Relaxed structures from a DFT study of the reaction Mg (adatom) + Ga (top layer) → Mg (top layer) + Ga (adatom) (an adatom's exchange into the top layer) on clean GaAs(110)

They can include metastable forms and reference structures, such as a clean host or a free molecule. Learned potentials proposed many of the starting structures, and made any amorphous part.

A slab (As30Ga30H12Mg), relaxed in r2SCAN+rVV10 with the first 24 atoms held:
73
Lattice="11.9806 0 0 0 11.2954 0 0 0 22.5" pbc="T T F"
H 0 0.529 6.033
H 3.994 0.529 6.033
H 7.987 0.529 6.033
H 1.997 3.73 6
H 5.99 3.73 6
H 9.984 3.73 6
H 0 6.176 6.033
H 3.994 6.176 6.033
H 7.987 6.176 6.033
H 1.997 9.378 6
H 5.99 9.378 6
H 9.984 9.378 6
As 0 1.412 7.282
As 3.994 1.412 7.282
As 7.987 1.412 7.282
Ga 1.997 2.824 7.282
Ga 5.99 2.824 7.282
Ga 9.984 2.824 7.282
As 0 7.06 7.282
As 3.994 7.06 7.282
As 7.987 7.06 7.282
Ga 1.997 8.472 7.282
Ga 5.99 8.472 7.282
Ga 9.984 8.472 7.282
Ga 0.017 5.557 9.229
Ga 7.979 5.552 9.208
Ga 7.979 11.207 9.213
As 5.986 4.149 9.306
As 2.017 4.16 9.3
As 9.992 4.164 9.301
Ga 4.012 5.589 9.256
As 1.986 9.793 9.31
As 5.973 9.815 9.297
As 9.988 9.812 9.277
Ga 0 11.232 9.253
Ga 3.976 11.226 9.254
As 7.976 1.315 11.193
As 7.968 7.011 11.177
Ga 10.026 8.334 11.195
As 3.973 1.316 11.287
As 11.966 1.319 11.285
Ga 1.977 2.739 11.276
Ga 5.975 2.718 11.281
Ga 9.953 2.741 11.278
As 0.009 6.898 11.277
As 4.024 6.975 11.304
Ga 1.999 8.359 11.286
Ga 6.002 8.478 11.329
Ga 7.965 5.578 13.123
As 10.052 9.782 13.14
Ga 8.266 0.16 13.348
As 1.942 4.133 13.3
As 5.975 4.106 13.313
Ga 3.978 5.541 13.335
Ga 11.886 5.493 13.341
As 2.052 9.814 13.269
As 6.145 10.001 13.33
Ga 0.037 11.218 13.345
As 9.872 4.031 13.389
Ga 4.032 11.289 13.385
Ga 10.127 8.026 14.731
Ga 2.011 7.973 14.817
Ga 5.903 8.094 14.772
Ga 9.368 1.81 14.89
Ga 1.776 2.284 14.882
Ga 5.883 2.54 15.261
As 8.012 6.97 15.265
As 11.737 1.067 15.489
As 3.86 1.17 15.546
As 0.015 6.757 15.491
As 4.017 6.792 15.487
Mg 8.449 4.52 15.869
As 7.756 2.292 16.76

A slab (As30Ga30H12Mg), relaxed in r2SCAN+rVV10 with the first 24 atoms held:
73
Lattice="11.9806 0 0 0 11.2954 0 0 0 22.5" pbc="T T F"
H 0 0.529 6.033
H 3.994 0.529 6.033
H 7.987 0.529 6.033
H 1.997 3.73 6
H 5.99 3.73 6
H 9.984 3.73 6
H 0 6.176 6.033
H 3.994 6.176 6.033
H 7.987 6.176 6.033
H 1.997 9.378 6
H 5.99 9.378 6
H 9.984 9.378 6
As 0 1.412 7.282
As 3.994 1.412 7.282
As 7.987 1.412 7.282
Ga 1.997 2.824 7.282
Ga 5.99 2.824 7.282
Ga 9.984 2.824 7.282
As 0 7.06 7.282
As 3.994 7.06 7.282
As 7.987 7.06 7.282
Ga 1.997 8.472 7.282
Ga 5.99 8.472 7.282
Ga 9.984 8.472 7.282
Ga 0 5.57 9.24
Ga 3.997 5.564 9.232
Ga 7.984 5.564 9.232
Ga 3.983 11.226 9.248
Ga 7.998 11.226 9.248
As 1.993 4.158 9.3
As 5.99 4.154 9.288
As 9.987 4.158 9.299
As 1.992 9.805 9.297
As 5.99 9.825 9.278
As 9.989 9.805 9.297
Ga 0 11.227 9.25
As 3.998 6.97 11.249
As 7.982 6.97 11.249
Ga 5.99 8.401 11.235
As 0 1.304 11.291
As 3.982 1.321 11.269
As 7.999 1.321 11.269
Ga 1.992 2.742 11.279
Ga 5.99 2.726 11.253
Ga 9.989 2.742 11.279
As 0 6.952 11.276
Ga 1.994 8.378 11.265
Ga 9.987 8.378 11.265
Ga 4.06 5.525 13.243
Ga 7.92 5.524 13.244
As 5.99 9.93 13.172
As 5.99 4.037 13.285
As 2.015 4.155 13.297
As 9.965 4.155 13.297
Ga 0 5.547 13.317
As 2.027 9.812 13.263
As 9.953 9.812 13.264
Ga 3.991 0.039 13.39
Ga 7.989 0.039 13.391
Ga 0 11.21 13.358
Ga 5.99 8.144 14.714
Ga 1.93 7.992 14.832
Ga 10.05 7.992 14.832
Ga 2.027 2.301 14.878
Ga 9.953 2.301 14.878
As 4.054 6.874 15.384
As 7.927 6.874 15.385
As 0 1.136 15.493
As 4.021 1.161 15.546
As 7.96 1.161 15.546
Ga 5.991 2.693 15.475
As 0 6.729 15.526
Mg 5.99 5.149 16.285

A slab (As30Ga30H12Mg), relaxed in r2SCAN+rVV10 with the first 24 atoms held:
73
Lattice="11.9806 0 0 0 11.2954 0 0 0 25" pbc="T T F"
H 0 0.529 6.033
H 3.994 0.529 6.033
H 7.987 0.529 6.033
H 1.997 3.73 6
H 5.99 3.73 6
H 9.984 3.73 6
H 0 6.176 6.033
H 3.994 6.176 6.033
H 7.987 6.176 6.033
H 1.997 9.378 6
H 5.99 9.378 6
H 9.984 9.378 6
As 0 1.412 7.282
As 3.994 1.412 7.282
As 7.987 1.412 7.282
Ga 1.997 2.824 7.282
Ga 5.99 2.824 7.282
Ga 9.984 2.824 7.282
As 0 7.06 7.282
As 3.994 7.06 7.282
As 7.987 7.06 7.282
Ga 1.997 8.472 7.282
Ga 5.99 8.472 7.282
Ga 9.984 8.472 7.282
Ga 3.997 5.563 9.233
Ga 7.985 5.566 9.232
Ga 11.979 5.57 9.24
Ga 0 11.226 9.249
Ga 3.983 11.224 9.247
Ga 7.999 11.226 9.248
As 1.992 4.158 9.299
As 5.991 4.154 9.287
As 9.987 4.157 9.301
As 1.991 9.804 9.296
As 5.992 9.824 9.278
As 9.989 9.804 9.297
Ga 5.989 8.399 11.233
As 0 1.303 11.289
As 3.983 1.32 11.268
As 8.001 1.32 11.271
Ga 1.994 2.74 11.278
Ga 5.991 2.725 11.252
Ga 9.989 2.742 11.281
As 3.997 6.97 11.25
As 7.981 6.968 11.251
As 11.979 6.951 11.278
Ga 1.992 8.378 11.266
Ga 9.985 8.376 11.266
Ga 4.06 5.525 13.245
Ga 7.919 5.52 13.246
As 5.991 9.929 13.173
As 5.988 4.035 13.284
As 2.016 4.153 13.297
As 9.966 4.155 13.3
Ga 0.001 5.547 13.319
As 2.028 9.811 13.265
As 9.954 9.812 13.264
Ga 3.994 0.039 13.391
Ga 7.992 0.038 13.391
Ga 0.002 11.211 13.358
Ga 5.986 8.141 14.711
Ga 1.925 7.993 14.833
Ga 10.046 7.992 14.832
Ga 2.023 2.298 14.874
Ga 9.952 2.298 14.876
As 4.051 6.876 15.387
As 7.924 6.871 15.382
As 11.979 1.132 15.495
As 4.018 1.16 15.545
As 7.957 1.164 15.545
Ga 5.984 2.693 15.473
As 11.976 6.729 15.528
Mg 5.982 5.147 16.284

A slab (As30Ga30H12Mg), relaxed in r2SCAN+rVV10 with the first 24 atoms held:
73
Lattice="11.9806 0 0 0 11.2954 0 0 0 25" pbc="T T F"
H 0 0.529 6.033
H 3.994 0.529 6.033
H 7.987 0.529 6.033
H 1.997 3.73 6
H 5.99 3.73 6
H 9.984 3.73 6
H 0 6.176 6.033
H 3.994 6.176 6.033
H 7.987 6.176 6.033
H 1.997 9.378 6
H 5.99 9.378 6
H 9.984 9.378 6
As 0 1.412 7.282
As 3.994 1.412 7.282
As 7.987 1.412 7.282
Ga 1.997 2.824 7.282
Ga 5.99 2.824 7.282
Ga 9.984 2.824 7.282
As 0 7.06 7.282
As 3.994 7.06 7.282
As 7.987 7.06 7.282
Ga 1.997 8.472 7.282
Ga 5.99 8.472 7.282
Ga 9.984 8.472 7.282
Ga 4.015 5.568 9.238
Ga 7.98 5.576 9.244
Ga 11.967 5.557 9.232
Ga 3.999 11.222 9.248
Ga 11.976 11.215 9.23
As 5.998 4.149 9.3
As 2.002 4.174 9.278
As 9.971 4.155 9.299
As 1.995 9.808 9.286
As 5.999 9.81 9.298
As 9.976 9.81 9.292
Ga 7.985 11.238 9.262
As 11.978 1.349 11.229
Ga 2.002 2.763 11.244
Ga 1.984 8.304 11.19
Ga 9.983 8.366 11.244
As 7.972 1.326 11.306
As 4.005 1.353 11.258
Ga 9.966 2.745 11.284
Ga 5.997 2.798 11.326
As 7.995 6.936 11.29
As 11.955 6.921 11.266
As 4.017 6.964 11.255
Ga 6.01 8.388 11.269
As 1.989 9.752 13.138
As 2.022 4.268 13.204
As 9.988 9.798 13.225
Ga 0.018 11.198 13.204
Ga 3.956 11.203 13.246
As 9.991 4.111 13.334
As 5.994 9.833 13.265
As 5.959 4.142 13.358
Ga 7.955 5.543 13.363
Ga 11.96 5.618 13.387
Ga 4.05 5.665 13.358
Ga 8.01 11.24 13.377
Ga 1.992 2.447 14.718
Ga 5.98 8.005 14.844
Ga 9.975 7.997 14.831
Ga 9.884 2.23 14.89
Mg 6.076 2.282 15.117
Ga 1.962 8.208 15.069
As 0.089 1.175 15.366
As 3.779 1.057 15.46
As 7.979 6.813 15.488
As 11.97 6.839 15.52
As 3.968 6.871 15.514
As 8.123 0.876 15.649
Ga 1.96 10.609 16.056
